Relaxed crystal structures

Er3Al5O12 (Ia-3d), relaxed in PBE0:
{"group": "Ia-3d", "cell": {"a": 11.931}, "sites": [["Er", "24c", 0.125, 0, 0.25], ["Al", "16a", 0, 0, 0], ["Al", "24d", 0.375, 0, 0.25], ["O", "96h", 0.0299, 0.0515, 0.6494]]}

Er2W3O12 (Ia-3d), relaxed in PBE0:
{"group": "Ia-3d", "cell": {"a": 13.729}, "sites": [["Er", "16a", 0, 0, 0], ["W", "24d", 0.375, 0, 0.25], ["O", "96h", 0.0495, 0.0346, 0.6515]]}

CsErO2 (I-42d), relaxed in PBE0:
{"group": "I-42d", "cell": {"a": 6.331, "c": 9.293}, "sites": [["Er", "4a", 0, 0, 0], ["Cs", "4b", 0, 0, 0.5], ["O", "8d", 0.1229, 0.25, 0.125]]}

CsErO2 (I-42d), relaxed in r2SCAN:
{"group": "I-42d", "cell": {"a": 6.344, "c": 9.174}, "sites": [["Er", "4a", 0, 0, 0], ["Cs", "4b", 0, 0, 0.5], ["O", "8d", 0.1248, 0.25, 0.125]]}

Cs2ErAlO4 (I-4), relaxed in PBE0:
{"group": "I-4", "cell": {"a": 6.078, "c": 8.676}, "sites": [["Er", "2a", 0, 0, 0], ["Al", "2c", 0, 0.5, 0.25], ["Cs", "2b", 0, 0, 0.5], ["Cs", "2d", 0, 0.5, 0.75], ["O", "8g", 0.0837, 0.2737, 0.1346]]}

Cs2Er2WO4(AsO4)2 (P212121), relaxed in PBE0:
{"group": "P2_12_12_1", "cell": {"a": 11.114, "b": 11.13, "c": 11.195}, "sites": [["Cs", "4a", 0.0623, 0.0684, 0.0796], ["Cs", "4a", 0.2817, 0.3057, 0.2951], ["Er", "4a", 0.5711, 0.5963, 0.593], ["Er", "4a", 0.8461, 0.8613, 0.8674], ["W", "4a", 0.6261, 0.458, 0.2727], ["As", "4a", 0.2701, 0.6294, 0.4519], ["As", "4a", 0.4632, 0.2737, 0.6223], ["O", "4a", 0.641, 0.5162, 0.4186], ["O", "4a", 0.7663, 0.4727, 0.1998], ["O", "4a", 0.5793, 0.3064, 0.276], ["O", "4a", 0.519, 0.5414, 0.1907], ["O", "4a", 0.4071, 0.6584, 0.5075], ["O", "4a", 0.1858, 0.7536, 0.4646], ["O", "4a", 0.2781, 0.5816, 0.3097], ["O", "4a", 0.2027, 0.5219, 0.5343], ["O", "4a", 0.5029, 0.4175, 0.6428], ["O", "4a", 0.4881, 0.1974, 0.75], ["O", "4a", 0.3178, 0.2637, 0.5813], ["O", "4a", 0.5503, 0.2068, 0.5193]]}

Cs2Er2W2SiO12 (P212121), relaxed in PBE0:
{"group": "P2_12_12_1", "cell": {"a": 11.354, "b": 11.217, "c": 11.092}, "sites": [["Cs", "4a", 0.0788, 0.0693, 0.0587], ["Cs", "4a", 0.3194, 0.2721, 0.2841], ["Er", "4a", 0.6136, 0.5715, 0.5737], ["Er", "4a", 0.8769, 0.8527, 0.8479], ["Si", "4a", 0.6233, 0.4564, 0.2664], ["W", "4a", 0.277, 0.6216, 0.4625], ["W", "4a", 0.4498, 0.2735, 0.6325], ["O", "4a", 0.6539, 0.5037, 0.4019], ["O", "4a", 0.7381, 0.4731, 0.1787], ["O", "4a", 0.5831, 0.3159, 0.2711], ["O", "4a", 0.5182, 0.5386, 0.2074], ["O", "4a", 0.4248, 0.6326, 0.5097], ["O", "4a", 0.206, 0.7596, 0.491], ["O", "4a", 0.2659, 0.5828, 0.3079], ["O", "4a", 0.2002, 0.5147, 0.5479], ["O", "4a", 0.515, 0.4155, 0.6539], ["O", "4a", 0.4521, 0.1976, 0.7714], ["O", "4a", 0.305, 0.2861, 0.5764], ["O", "4a", 0.5337, 0.1906, 0.5266]]}

ErReO5 (I-4), relaxed in PBE0:
{"group": "I-4", "cell": {"a": 10.787, "c": 9.126}, "sites": [["Er", "8g", 0.1413, 0.0545, 0.125], ["Re", "8g", 0.3803, 0.8181, 0.0072], ["O", "8g", 0.119, 0.0459, 0.8898], ["O", "8g", 0.3374, 0.951, 0.1], ["O", "8g", 0.2567, 0.7711, 0.9003], ["O", "8g", 0.42, 0.703, 0.1314], ["O", "8g", 0.5039, 0.8476, 0.9002]]}

ErReO5 (C2221), relaxed in PBE0:
{"group": "C222_1", "cell": {"a": 8.821, "b": 11.53, "c": 4.284}, "sites": [["Er", "4a", 0.1457, 0, 0], ["Re", "4b", 0, 0.7029, 0.25], ["O", "4a", 0.8987, 0, 0], ["O", "8c", 0.104, 0.2096, 0.9917], ["O", "8c", 0.1202, 0.3841, 0.5384]]}

TlEr2W2O8(AsO4) (C2/c), relaxed in PBE0:
{"group": "C2/c", "cell": {"a": 16.813, "b": 9.671, "c": 10.17, "beta": 122.48}, "sites": [["Tl", "4c", 0.25, 0.25, 0], ["Er", "8f", 0.9034, 0.7683, 0.4397], ["As", "4e", 0, 0.9622, 0.25], ["W", "8f", 0.1424, 0.6033, 0.751], ["O", "8f", 0.9365, 0.9395, 0.5911], ["O", "8f", 0.0483, 0.679, 0.5799], ["O", "8f", 0.8695, 0.634, 0.5895], ["O", "8f", 0.9248, 0.8619, 0.2683], ["O", "8f", 0.8566, 0.5772, 0.277], ["O", "8f", 0.7496, 0.8245, 0.2881]]}

CsEr2TaW2O12 (C2/c), relaxed in PBE0:
{"group": "C2/c", "cell": {"a": 17.03, "b": 9.756, "c": 10.585, "beta": 122.48}, "sites": [["Cs", "4c", 0.25, 0.25, 0], ["Er", "8f", 0.8978, 0.758, 0.4432], ["Ta", "4e", 0, 0.9643, 0.25], ["W", "8f", 0.1412, 0.6079, 0.7517], ["O", "8f", 0.9213, 0.9288, 0.5864], ["O", "8f", 0.0459, 0.6882, 0.5941], ["O", "8f", 0.8676, 0.6207, 0.5899], ["O", "8f", 0.9282, 0.8545, 0.2915], ["O", "8f", 0.857, 0.5672, 0.2897], ["O", "8f", 0.7456, 0.8131, 0.2899]]}

TlEr2TaW2O12 (C2/c), relaxed in PBE0:
{"group": "C2/c", "cell": {"a": 17.2, "b": 9.856, "c": 10.379, "beta": 123.89}, "sites": [["Tl", "4c", 0.25, 0.25, 0], ["Er", "8f", 0.8953, 0.7582, 0.4343], ["Ta", "4e", 0, 0.9601, 0.25], ["W", "8f", 0.1423, 0.6067, 0.7518], ["O", "8f", 0.9279, 0.9324, 0.5782], ["O", "8f", 0.0406, 0.6747, 0.5857], ["O", "8f", 0.8603, 0.6327, 0.5826], ["O", "8f", 0.9206, 0.8513, 0.2727], ["O", "8f", 0.852, 0.5695, 0.2747], ["O", "8f", 0.742, 0.8127, 0.2761]]}

RbTlEr4Ta2W4O24 (P-1), relaxed in PBE0:
{"group": "P-1", "cell": {"a": 9.899, "b": 9.901, "c": 10.397, "alpha": 118.86, "beta": 118.79, "gamma": 59.64}, "sites": [["Tl", "1c", 0, 0.5, 0], ["Rb", "1f", 0.5, 0, 0.5], ["Er", "2i", 0.1369, 0.6537, 0.4351], ["Er", "2i", 0.6533, 0.1373, 0.9351], ["Ta", "2i", 0.0386, 0.9599, 0.2492], ["W", "2i", 0.5359, 0.7493, 0.7521], ["W", "2i", 0.7487, 0.536, 0.2522], ["O", "2i", 0.9941, 0.8597, 0.5788], ["O", "2i", 0.8573, 0.9949, 0.079], ["O", "2i", 0.3652, 0.7165, 0.5876], ["O", "2i", 0.7154, 0.3658, 0.0875], ["O", "2i", 0.2285, 0.491, 0.5817], ["O", "2i", 0.4908, 0.2276, 0.0816], ["O", "2i", 0.0698, 0.7721, 0.2743], ["O", "2i", 0.7749, 0.0707, 0.7772], ["O", "2i", 0.2828, 0.4219, 0.276], ["O", "2i", 0.4218, 0.2822, 0.7748], ["O", "2i", 0.9293, 0.555, 0.2762], ["O", "2i", 0.5553, 0.929, 0.7751]]}

RbTlEr4Ta2W4O24 (P-1), relaxed in r2SCAN:
{"group": "P-1", "cell": {"a": 9.883, "b": 9.888, "c": 10.372, "alpha": 118.95, "beta": 118.88, "gamma": 59.62}, "sites": [["Tl", "1c", 0, 0.5, 0], ["Rb", "1f", 0.5, 0, 0.5], ["Er", "2i", 0.1367, 0.6527, 0.4349], ["Er", "2i", 0.6523, 0.1371, 0.9348], ["Ta", "2i", 0.0393, 0.9588, 0.249], ["W", "2i", 0.5371, 0.7488, 0.7527], ["W", "2i", 0.7487, 0.5367, 0.2523], ["O", "2i", 0.9927, 0.86, 0.5775], ["O", "2i", 0.8569, 0.9932, 0.0777], ["O", "2i", 0.3663, 0.7129, 0.5867], ["O", "2i", 0.7125, 0.3662, 0.0862], ["O", "2i", 0.2272, 0.489, 0.5793], ["O", "2i", 0.4884, 0.2269, 0.0787], ["O", "2i", 0.0705, 0.7699, 0.2732], ["O", "2i", 0.7735, 0.0715, 0.7766], ["O", "2i", 0.2793, 0.422, 0.2739], ["O", "2i", 0.4216, 0.2795, 0.7735], ["O", "2i", 0.9304, 0.5533, 0.2737], ["O", "2i", 0.5539, 0.9298, 0.7731]]}

RbTlEr4Ta2W4O24 (P21), relaxed in PBE0:
{"group": "P2_1", "cell": {"a": 11.328, "b": 11.578, "c": 11.4, "beta": 89.88}, "sites": [["Rb", "2a", 0.319, 0.2537, 0.0033], ["Tl", "2a", 0.8473, 0.2512, 0.5054], ["Er", "2a", 0.5906, 0.592, 0.3322], ["Er", "2a", 0.0925, 0.9115, 0.1654], ["Er", "2a", 0.8669, 0.858, 0.6198], ["Er", "2a", 0.3681, 0.642, 0.8795], ["Ta", "2a", 0.619, 0.4493, 0.0224], ["Ta", "2a", 0.1227, 0.0495, 0.4774], ["W", "2a", 0.2678, 0.624, 0.2009], ["W", "2a", 0.7717, 0.877, 0.3007], ["W", "2a", 0.4563, 0.2799, 0.3841], ["W", "2a", 0.9569, 0.2215, 0.115], ["O", "2a", 0.639, 0.5215, 0.1641], ["O", "2a", 0.1436, 0.9855, 0.3322], ["O", "2a", 0.7596, 0.455, 0.9423], ["O", "2a", 0.2619, 0.0499, 0.5571], ["O", "2a", 0.563, 0.2994, 0.041], ["O", "2a", 0.0613, 0.1995, 0.4643], ["O", "2a", 0.5121, 0.5381, 0.9408], ["O", "2a", 0.02, 0.9512, 0.5554], ["O", "2a", 0.4129, 0.6416, 0.2521], ["O", "2a", 0.9184, 0.859, 0.2527], ["O", "2a", 0.1849, 0.7504, 0.2323], ["O", "2a", 0.6901, 0.7512, 0.2648], ["O", "2a", 0.2702, 0.5948, 0.0483], ["O", "2a", 0.7702, 0.9045, 0.4539], ["O", "2a", 0.2015, 0.5081, 0.2774], ["O", "2a", 0.7096, 0.993, 0.222], ["O", "2a", 0.5037, 0.4254, 0.3875], ["O", "2a", 0.0023, 0.0754, 0.1073], ["O", "2a", 0.4688, 0.2163, 0.5241], ["O", "2a", 0.9752, 0.2894, 0.9773], ["O", "2a", 0.3078, 0.2733, 0.3342], ["O", "2a", 0.8082, 0.2296, 0.1618], ["O", "2a", 0.5468, 0.202, 0.2856], ["O", "2a", 0.049, 0.2937, 0.2166]]}

RbTlEr4Ta2W4O24 (C2), relaxed in PBE0:
{"group": "I2", "cell": {"a": 17.218, "b": 11.222, "c": 5.081, "beta": 95.67}, "sites": [["Rb", "2a", 0, 0.5118, 0], ["Tl", "2b", 0, 0.7514, 0.5], ["Ta", "2a", 0, 0.0284, 0], ["Ta", "2b", 0, 0.2218, 0.5], ["Er", "4c", 0.3456, 0.498, 0.0121], ["Er", "4c", 0.654, 0.752, 0.4873], ["W", "4c", 0.3101, 0.0066, 0.0361], ["W", "4c", 0.6896, 0.243, 0.4633], ["O", "4c", 0.073, 0.0857, 0.7517], ["O", "4c", 0.059, 0.9253, 0.223], ["O", "4c", 0.9276, 0.163, 0.7502], ["O", "4c", 0.9394, 0.3234, 0.2822], ["O", "4c", 0.3657, 0.1095, 0.879], ["O", "4c", 0.2222, 0.0733, 0.1526], ["O", "4c", 0.3684, 0.9086, 0.245], ["O", "4c", 0.2727, 0.9206, 0.7516], ["O", "4c", 0.6342, 0.14, 0.6201], ["O", "4c", 0.7777, 0.1767, 0.348], ["O", "4c", 0.6305, 0.3411, 0.2547], ["O", "4c", 0.726, 0.3292, 0.7479]]}

RbTlEr4Ta2W4O24 (P2), relaxed in PBE0:
{"group": "P2", "cell": {"a": 5.194, "b": 5.576, "c": 16.561, "beta": 94.51}, "sites": [["Ta", "1a", 0, 0.3074, 0], ["Ta", "1c", 0.5, 0.693, 0], ["Rb", "1b", 0, 0.7704, 0.5], ["Tl", "1d", 0.5, 0.2336, 0.5], ["Er", "2e", -0.0123, 0.7687, 0.1529], ["Er", "2e", 0.4879, 0.2312, 0.1529], ["W", "2e", -0.0341, 0.3176, 0.306], ["W", "2e", 0.4652, 0.6839, 0.306], ["O", "2e", 0.7334, 0.4267, 0.0689], ["O", "2e", 0.2333, 0.5737, 0.0688], ["O", "2e", 0.1455, 0.0934, 0.0776], ["O", "2e", 0.6455, 0.9069, 0.0776], ["O", "2e", 0.2194, 0.4234, 0.2302], ["O", "2e", 0.7195, 0.5765, 0.2306], ["O", "2e", 0.8411, 0.1019, 0.2295], ["O", "2e", 0.3409, 0.8984, 0.229], ["O", "2e", 0.6775, 0.4024, 0.36], ["O", "2e", 0.1768, 0.5994, 0.3592], ["O", "2e", 0.112, 0.1316, 0.3787], ["O", "2e", 0.6093, 0.8714, 0.3784]]}
